Relaxed point defects in SnBaSi5N8 (Pmn21)

Each is one defect in a periodic cell, named by the atoms that it adds and removes. Nearby atoms may have rearranged, and its site needn't be the most stable one. Unless it was free, the lattice is the bulk crystal's, which may come from another functional.

B in place of one Si atom (BBa8N64Si39Sn8, charge -1), loosely relaxed in r2SCAN:
120
Lattice="0 6.9353 -9.3322 0 6.9353 9.3322 11.5643 6.9353 0" pbc="T T T"
N 1.503 7.603 -7.789
Si 4.331 9.311 -7.605
N 5.783 9.809 -6.753
N 2.885 9.895 -6.824
N 8.669 12.676 -6.079
Ba 11.56 12.982 -5.879
Si 2.853 11.018 -5.492
Si 8.671 11.019 -5.535
Si 5.768 9.822 -4.97
Si 0.041 9.838 -4.929
N 4.333 10.797 -4.568
N 7.22 10.789 -4.564
N 10.121 10.772 -4.563
Sn 2.888 7.319 -4.452
N 1.442 10.819 -4.481
Sn 8.668 14.256 -4.449
N 5.769 8.308 -4.318
N 11.562 15.228 -4.333
N 1.386 6.255 -3.136
N 4.398 6.261 -3.134
N 4.399 13.203 -3.141
N 7.17 13.2 -3.126
N 10.181 13.188 -3.134
Si 0.001 7.305 -2.981
Si 5.783 7.307 -2.975
B 1.429 11.512 -2.974
Si 5.78 14.241 -2.978
Si 1.447 4.554 -2.949
Si 4.266 11.501 -2.948
Si 7.207 11.499 -2.947
Si 10.114 11.487 -2.948
N -0.001 3.958 -2.177
N 5.751 10.916 -2.182
N 0.094 10.962 -2.229
N 2.896 4.056 -2.089
N 8.662 10.99 -2.089
N 2.787 11.05 -2.147
N 0.021 1.16 -1.415
N 0.003 8.145 -1.438
N 5.784 8.128 -1.42
N 5.782 15.061 -1.416
Ba 2.887 7.841 -1.228
Ba 8.681 7.809 -1.213
Ba 8.683 14.758 -1.218
Si 0.006 2.822 -0.874
Si 0.03 9.829 -0.933
Si 5.769 9.79 -0.879
Si 2.846 11.021 -0.385
Si 2.891 4.053 -0.308
Si 8.673 10.988 -0.309
Si 8.686 17.934 -0.318
N 1.452 3.069 0.104
N 4.336 3.079 0.106
N 1.444 10.023 0.092
N 4.311 10.032 0.072
N 7.223 10.017 0.098
N 10.12 10.003 0.102
N 7.237 16.951 0.096
N 10.136 16.969 0.076
Sn 0.005 6.57 0.207
Sn 5.777 6.556 0.215
Sn 0.009 13.461 0.226
Sn 5.783 13.482 0.216
N 2.891 5.568 0.341
N 2.879 12.508 0.343
N 8.674 12.499 0.348
N 8.666 5.57 0.352
N 1.505 7.611 1.516
N 4.271 7.616 1.515
N 7.282 7.609 1.536
N 10.059 7.607 1.543
N 4.277 14.542 1.534
N 7.288 14.543 1.53
N 10.057 14.553 1.507
Si 1.444 2.371 1.73
Si 2.888 6.564 1.691
Si 8.67 6.567 1.698
Si 1.444 9.315 1.701
Si 4.325 9.323 1.693
Si 7.224 9.311 1.713
Si 10.128 9.308 1.732
Si 2.89 13.497 1.692
Si 8.679 13.503 1.689
Si 7.229 16.246 1.714
Si 10.128 16.255 1.693
N 2.887 9.896 2.486
N 8.671 9.901 2.489
N 8.68 16.837 2.479
N 0.009 2.881 2.596
N 0.001 9.803 2.578
N 5.774 9.816 2.568
N 2.879 5.733 3.24
N 2.894 12.674 3.249
N 8.682 12.682 3.246
Ba 0.01 6.008 3.457
Ba 5.747 6.061 3.477
Ba 5.79 12.994 3.461
Si 2.892 11.017 3.795
Si 8.686 11.026 3.8
Si 0.007 9.789 4.363
Si 5.787 9.815 4.352
N 1.443 10.784 4.767
N 4.343 10.787 4.768
N 7.229 10.8 4.761
N 10.129 10.792 4.768
Sn 2.827 7.261 4.916
Sn 8.693 14.251 4.885
N 0.032 8.279 5.026
N 5.828 8.311 5.016
N 1.365 6.135 6.161
N 7.172 13.203 6.194
N 10.16 13.208 6.198
Si 0.034 7.237 6.355
Si 4.343 11.496 6.384
Si 7.25 11.501 6.38
Si 10.178 11.502 6.381
N 5.795 10.913 7.156
N 8.7 11.002 7.239
Ba 2.895 7.79 8.104
Si 5.785 9.782 8.462

B in place of one Si atom (BBa8N64Si39Sn8, charge +1), loosely relaxed in r2SCAN:
120
Lattice="0 6.9353 -9.3322 0 6.9353 9.3322 11.5643 6.9353 0" pbc="T T T"
N 1.511 7.591 -7.79
Si 4.341 9.329 -7.609
N 5.804 9.789 -6.756
N 2.886 9.893 -6.83
N 8.653 12.665 -6.108
Ba -0.001 6.011 -5.895
Si 2.872 11.015 -5.516
Si 8.668 11.016 -5.545
Si 5.785 9.816 -4.972
Si 0 9.774 -4.938
N 10.109 10.728 -4.572
N 4.338 10.801 -4.57
N 7.224 10.798 -4.562
Sn 2.891 7.298 -4.481
N 1.427 10.77 -4.52
Sn 8.672 14.233 -4.481
N 0.001 8.277 -4.261
N 5.782 8.31 -4.31
N 1.413 6.189 -3.256
N 10.151 13.125 -3.257
N 4.391 6.278 -3.114
N 4.395 13.208 -3.136
N 7.174 13.213 -3.113
Si 1.457 4.516 -2.974
Si 0 7.159 -3.009
Si 5.783 7.316 -2.965
Si 4.335 11.508 -2.951
Si 10.108 11.451 -2.974
Si 5.782 14.251 -2.965
Si 1.432 11.473 -2.891
Si 7.229 11.51 -2.942
N 0 3.978 -2.16
N 5.779 10.924 -2.173
N 2.893 4.052 -2.079
N 2.902 10.99 -2.083
N 8.672 10.987 -2.079
N 0 10.931 -2.005
N 0 1.173 -1.424
N 0 7.755 -1.406
N 5.815 8.146 -1.403
N 5.75 15.082 -1.403
Ba 2.812 7.909 -1.291
Ba 8.753 14.845 -1.292
Ba 8.68 7.834 -1.222
Si 0 2.816 -0.874
Si 5.785 9.808 -0.864
B 0 10.386 -0.618
Si 2.83 4.054 -0.31
Si 2.879 11.02 -0.317
Si 8.735 10.989 -0.31
Si 8.685 17.955 -0.317
N 1.435 3.037 0.108
N 4.326 3.161 0.128
N 4.311 10.009 0.094
N 10.13 9.973 0.108
N 7.239 10.095 0.128
N 1.323 10.164 0.094
N 7.254 16.943 0.094
N 10.242 17.1 0.094
Sn 5.779 6.58 0.198
Sn 0.001 13.507 0.233
Sn 5.786 13.516 0.198
N 2.521 5.583 0.339
N 8.604 5.602 0.315
Sn 0.001 6.735 0.273
N 2.959 12.538 0.315
N 9.043 12.518 0.339
N 4.222 7.585 1.493
N 7.269 7.627 1.503
N 10.053 7.59 1.541
N 1.473 7.677 1.524
N 7.342 14.52 1.493
N 4.295 14.563 1.503
N 10.092 14.612 1.523
Si 1.443 2.352 1.735
Si 2.82 6.58 1.691
Si 8.651 6.57 1.681
Si 4.315 9.295 1.702
Si 7.223 9.329 1.724
Si 10.121 9.287 1.735
Si 1.409 9.399 1.685
Si 2.913 13.505 1.682
Si 8.745 13.515 1.691
Si 7.249 16.23 1.703
Si 10.155 16.334 1.685
N 2.878 9.907 2.46
N 8.679 9.893 2.502
N 8.687 16.842 2.46
N 0 2.847 2.606
N 5.761 9.789 2.576
N 0 9.858 2.587
N 2.854 5.735 3.231
N 2.912 12.665 3.224
N 8.71 12.67 3.231
Ba 0 6.002 3.514
Ba 5.763 6.066 3.451
Ba 5.801 13.001 3.451
Si 2.897 11.016 3.787
Si 8.693 11.015 3.816
Si 0.001 9.78 4.354
Si 5.78 9.816 4.359
N 1.456 10.729 4.76
N 4.341 10.798 4.771
N 7.227 10.801 4.762
N 10.138 10.77 4.812
Sn 2.885 7.316 4.884
Sn 8.679 14.251 4.884
N 0.001 8.266 5.005
N 5.784 8.31 5.022
N 1.387 6.241 6.204
N 7.17 13.207 6.196
N 10.178 13.176 6.203
Si 0 7.28 6.362
Si 4.337 11.51 6.39
Si 7.23 11.507 6.381
Si 10.133 11.473 6.442
N 5.786 10.925 7.159
N 8.663 10.99 7.249
Ba 2.885 7.835 8.111
Si 5.78 9.809 8.468

B in place of one Si atom (BBa8N64Si39Sn8, charge +3), loosely relaxed in r2SCAN:
120
Lattice="0 6.9353 -9.3322 0 6.9353 9.3322 11.5643 6.9353 0" pbc="T T T"
N 1.522 7.564 -7.77
Si 4.347 9.311 -7.639
N 5.789 9.813 -6.769
N 2.904 9.866 -6.821
N 8.535 12.708 -6.076
Ba 11.556 13.228 -5.731
Si 8.632 11.054 -5.552
Si 2.87 11.035 -5.546
Si 5.739 9.813 -5.002
Si 0.005 9.794 -4.881
Sn 3.252 7.542 -4.599
N 1.446 10.784 -4.552
N 4.327 10.812 -4.583
N 10.114 10.859 -4.581
Sn 8.328 14.471 -4.595
N 7.209 10.718 -4.546
N 5.466 8.256 -4.39
N 0.019 8.343 -4.058
N 4.433 13.227 -3.204
N 4.341 6.253 -3.127
N 7.226 13.181 -3.133
Si 5.738 7.287 -2.989
Si 1.457 11.53 -2.957
Si 4.345 11.526 -2.969
Si 7.238 11.482 -2.957
Si 5.829 14.217 -2.991
Si 1.376 4.386 -2.896
Si 10.159 11.297 -2.913
N 10.83 13.025 -2.858
N 0.621 6.106 -2.796
B 0.018 7.686 -2.814
N 11.552 10.626 -2.189
N 5.785 10.932 -2.182
N 0.001 10.993 -2.165
N 2.846 4.109 -2.075
N 2.905 11.039 -2.101
N 8.698 11.007 -2.083
N 5.775 8.146 -1.466
N 5.791 15.076 -1.466
N -0.001 8.202 -1.43
Ba 2.842 7.835 -1.274
N 11.562 7.998 -1.346
Ba 8.737 14.779 -1.299
Ba 8.667 7.777 -1.227
Si 5.779 9.794 -0.885
Si 0 9.857 -0.869
Si 11.562 9.644 -0.797
Si 2.87 4.051 -0.277
Si 2.907 11.002 -0.326
Si 8.696 10.974 -0.289
Si 8.663 17.937 -0.325
N 1.444 3.04 0.143
N 4.329 3.085 0.082
N 1.456 10.049 0.089
N 4.332 10.01 0.086
N 7.234 10.026 0.09
N 10.117 9.968 0.144
N 7.234 16.946 0.082
N 10.111 16.981 0.089
Sn 0.026 6.604 0.199
Sn 5.755 6.571 0.185
Sn 5.809 13.518 0.184
N 2.881 5.576 0.339
N 8.663 5.575 0.333
N 2.925 12.513 0.329
N 8.722 12.518 0.303
Sn 0.001 13.383 0.289
N 1.502 7.64 1.505
N 4.266 7.615 1.516
N 7.269 7.612 1.515
N 4.304 14.548 1.51
N 7.312 14.544 1.502
N 10.079 14.569 1.501
N 10.049 7.56 1.567
Si 2.872 6.585 1.673
Si 8.641 6.551 1.691
Si 1.447 9.344 1.704
Si 4.327 9.318 1.71
Si 7.22 9.309 1.699
Si 2.929 13.488 1.688
Si 8.71 13.517 1.661
Si 7.24 16.248 1.702
Si 10.123 16.274 1.703
Si 1.451 2.322 1.76
Si 10.116 9.255 1.762
N 2.888 9.925 2.492
N 8.664 9.864 2.513
N 8.677 16.852 2.484
N 0.002 9.841 2.563
N 5.779 9.818 2.57
N 0.002 2.757 2.664
N 2.85 5.749 3.226
N 8.719 12.676 3.211
Ba 5.686 5.956 3.346
N 3.027 12.714 3.256
Ba 0.004 6.043 3.433
Ba 5.874 12.894 3.353
Si 8.699 11.031 3.787
Si 2.928 11.063 3.79
Si 5.826 9.814 4.338
Si -0.001 9.855 4.316
Sn 2.868 7.327 4.85
N 4.351 10.72 4.794
N 7.241 10.813 4.751
N 10.123 10.778 4.782
N 1.437 10.884 4.763
Sn 8.699 14.261 4.844
N 6.102 8.255 4.945
N 0.004 8.366 5.033
N 1.396 6.294 6.139
N 7.132 13.228 6.127
N 10.171 13.228 6.133
Si 0.001 7.317 6.355
Si 4.319 11.49 6.379
Si 7.219 11.526 6.364
Si 10.11 11.529 6.375
N 5.775 10.93 7.147
N 8.661 11.041 7.232
Ba 2.895 7.784 8.107
Si 5.786 9.793 8.445

B in place of one Si atom (BBa8N64Si39Sn8, atomic moments summing to 0.7 μB), relaxed in r2SCAN:
120
Lattice="0 6.9353 -9.3322 0 6.9353 9.3322 11.5643 6.9353 0" pbc="T T T"
N 1.505 7.613 -7.797
Si 4.334 9.32 -7.608
N 5.785 9.819 -6.756
N 2.885 9.91 -6.829
N 8.691 12.676 -6.071
Ba 0.006 6.052 -5.89
Si 2.855 11.003 -5.482
Si 8.682 11.012 -5.534
Si 5.781 9.821 -4.976
Si 0.028 9.834 -4.932
N 10.133 10.74 -4.554
N 4.337 10.791 -4.565
N 7.227 10.794 -4.566
Sn 2.889 7.327 -4.451
N 1.44 10.805 -4.48
Sn 8.681 14.25 -4.448
N 5.802 8.305 -4.327
N 11.526 15.224 -4.339
N 1.383 6.268 -3.139
N 4.403 6.273 -3.14
N 4.375 13.194 -3.144
N 7.14 13.208 -3.145
N 10.176 13.184 -3.147
Si 5.789 7.314 -2.976
B 1.428 11.474 -2.965
Si 5.753 14.247 -2.979
Si 11.558 14.245 -2.98
Si 1.45 4.568 -2.946
Si 4.264 11.476 -2.94
Si 7.205 11.505 -2.95
Si 10.115 11.482 -2.947
N 0.003 3.964 -2.178
N 5.751 10.92 -2.18
N 0.091 10.955 -2.226
N 2.896 4.069 -2.085
N 2.788 11.028 -2.14
N 8.659 11 -2.089
N 0.023 1.167 -1.424
N 5.789 8.129 -1.419
N 5.772 15.067 -1.426
N 11.562 15.077 -1.435
Ba 2.886 7.836 -1.225
Ba 8.686 7.805 -1.213
Ba 8.678 14.756 -1.22
Si 0.008 2.83 -0.874
Si 0.028 9.825 -0.924
Si 5.769 9.79 -0.875
Si 2.846 11.018 -0.376
Si 2.891 4.061 -0.305
Si 8.672 10.99 -0.309
Si 8.689 17.937 -0.318
N 1.453 3.075 0.102
N 4.335 3.085 0.103
N 1.445 10.021 0.098
N 4.311 10.03 0.079
N 7.225 10.015 0.098
N 10.12 10.005 0.098
N 7.238 16.952 0.091
N 10.134 16.967 0.08
Sn 0.002 6.566 0.206
Sn 5.781 6.551 0.219
Sn 0.007 13.46 0.227
Sn 5.786 13.482 0.218
N 2.878 12.509 0.343
N 8.672 12.5 0.349
N 2.893 5.567 0.36
N 8.669 5.571 0.355
N 1.501 7.611 1.525
N 4.275 7.617 1.525
N 7.289 7.608 1.54
N 10.063 7.61 1.539
N 7.285 14.547 1.525
N 10.055 14.55 1.514
N 4.272 14.552 1.526
Si 1.441 2.38 1.728
Si 2.888 6.578 1.69
Si 8.679 6.567 1.699
Si 1.444 9.314 1.705
Si 4.328 9.323 1.698
Si 7.225 9.311 1.715
Si 10.13 9.311 1.729
Si 2.889 13.502 1.689
Si 8.671 13.504 1.688
Si 7.228 16.25 1.71
Si 10.128 16.252 1.697
N 2.888 9.883 2.505
N 8.674 9.9 2.489
N 8.679 16.835 2.48
N 0.008 2.892 2.595
N 0.003 9.803 2.581
N 5.776 9.822 2.568
N 2.896 12.686 3.247
N 2.876 5.755 3.265
N 8.662 12.684 3.251
Ba 5.78 6.052 3.438
Ba 11.543 12.935 3.428
Ba 5.779 12.996 3.44
Si 2.895 11.034 3.791
Si 8.675 11.02 3.801
Si 5.765 9.823 4.345
Si 0.039 9.804 4.355
N 1.453 10.802 4.767
N 4.338 10.803 4.768
N 7.221 10.777 4.768
N 10.124 10.799 4.765
Sn 8.675 14.244 4.884
Sn 2.795 7.132 4.953
N 0.204 8.271 5.014
N 5.688 8.302 4.995
N 1.366 6.115 6.177
N 7.177 13.203 6.18
N 10.185 13.219 6.174
Si 0.055 7.239 6.366
Si 4.342 11.509 6.385
Si 7.249 11.498 6.381
Si 10.182 11.508 6.378
N 5.793 10.922 7.156
N 8.705 11.017 7.237
Ba 2.891 7.806 8.134
Si 5.784 9.788 8.459

B in place of one Si atom (BBa8N64Si39Sn8, charge +2, atomic moments summing to 0.6 μB), loosely relaxed in r2SCAN:
120
Lattice="0 6.9353 -9.3322 0 6.9353 9.3322 11.5643 6.9353 0" pbc="T T T"
N 1.516 7.573 -7.746
Si 4.342 9.323 -7.651
N 5.787 9.825 -6.783
N 2.902 9.888 -6.827
N 8.551 12.69 -6.068
Ba 11.553 13.222 -5.697
Si 8.636 11.027 -5.555
Si 2.876 11.056 -5.551
Si 5.738 9.823 -5.015
Si 0.023 9.825 -4.891
Sn 3.264 7.548 -4.607
N 7.205 10.716 -4.554
N 1.454 10.821 -4.561
N 4.327 10.82 -4.585
N 10.092 10.784 -4.584
Sn 8.38 14.412 -4.575
N 5.481 8.271 -4.392
N 0.121 8.388 -4.061
N 4.441 13.228 -3.197
N 4.352 6.273 -3.125
N 7.231 13.163 -3.128
Si 5.751 7.302 -2.994
Si 1.462 11.544 -2.956
Si 4.346 11.528 -2.966
Si 7.234 11.458 -2.953
Si 5.842 14.219 -2.984
Si 1.308 4.48 -2.905
N 0.393 6.158 -2.875
Si 10.118 11.226 -2.91
N 10.601 12.917 -2.851
B 0.209 7.751 -2.834
N 11.547 10.6 -2.201
N 5.778 10.924 -2.182
N 0.007 11.011 -2.164
N 2.803 4.184 -2.085
N 8.658 10.917 -2.074
N 2.906 11.044 -2.096
N 0.081 8.227 -1.454
N 5.79 8.152 -1.465
N 5.799 15.084 -1.469
N 0.001 1.057 -1.346
Ba 8.792 14.752 -1.306
Ba 8.68 7.77 -1.207
Ba 2.893 7.852 -1.225
Si 5.783 9.795 -0.875
Si 0.022 9.868 -0.871
Si -0.001 2.703 -0.8
Si 2.854 4.071 -0.291
Si 2.908 11.018 -0.316
Si 8.681 10.962 -0.281
Si 8.664 17.935 -0.324
N 1.444 3.041 0.138
N 4.319 3.096 0.064
N 4.333 10.018 0.094
N 7.224 10.009 0.111
N 10.114 9.96 0.147
N 1.464 10.065 0.101
N 7.232 16.947 0.073
N 10.12 16.973 0.075
Sn 0.042 6.589 0.168
Sn 5.775 6.562 0.193
Sn 5.826 13.511 0.169
N 8.651 5.567 0.344
N 2.911 12.525 0.337
N 8.682 12.498 0.311
Sn 0.008 13.37 0.3
N 2.864 5.583 0.354
N 1.505 7.646 1.511
N 4.27 7.623 1.52
N 7.267 7.6 1.536
N 7.303 14.54 1.515
N 4.301 14.562 1.514
N 10.074 14.561 1.482
N 10.05 7.559 1.588
Si 8.703 13.508 1.648
Si 8.646 6.544 1.697
Si 2.874 6.596 1.683
Si 1.446 9.348 1.708
Si 4.326 9.324 1.719
Si 7.216 9.298 1.717
Si 2.928 13.502 1.692
Si 7.237 16.243 1.687
Si 10.123 16.262 1.691
Si 1.448 2.332 1.759
Si 10.115 9.253 1.765
N 2.885 9.931 2.503
N 8.662 9.86 2.522
N 8.673 16.847 2.465
N 5.775 9.813 2.585
N 11.561 16.767 2.561
N -0.001 2.779 2.659
N 2.858 5.771 3.236
N 8.724 12.676 3.211
N 3.034 12.719 3.257
Ba 5.688 5.98 3.373
Ba 0.004 6.064 3.416
Ba 5.875 12.895 3.352
Si 8.699 11.033 3.788
Si 2.916 11.071 3.802
Si 0.002 9.846 4.317
Si 5.827 9.815 4.354
N 4.344 10.726 4.804
N 7.24 10.823 4.754
N 10.125 10.783 4.783
N 1.418 10.912 4.76
Sn 8.707 14.262 4.835
Sn 2.868 7.35 4.858
N 0.052 8.349 5.019
N 6.113 8.261 4.962
N 7.141 13.238 6.125
N 10.179 13.236 6.127
N 1.416 6.304 6.153
Si 0.015 7.32 6.353
Si 4.3 11.512 6.381
Si 7.216 11.536 6.365
Si 10.115 11.539 6.374
N 5.765 10.948 7.145
N 8.663 11.056 7.231
Ba 2.904 7.784 8.126
Si 5.786 9.797 8.435
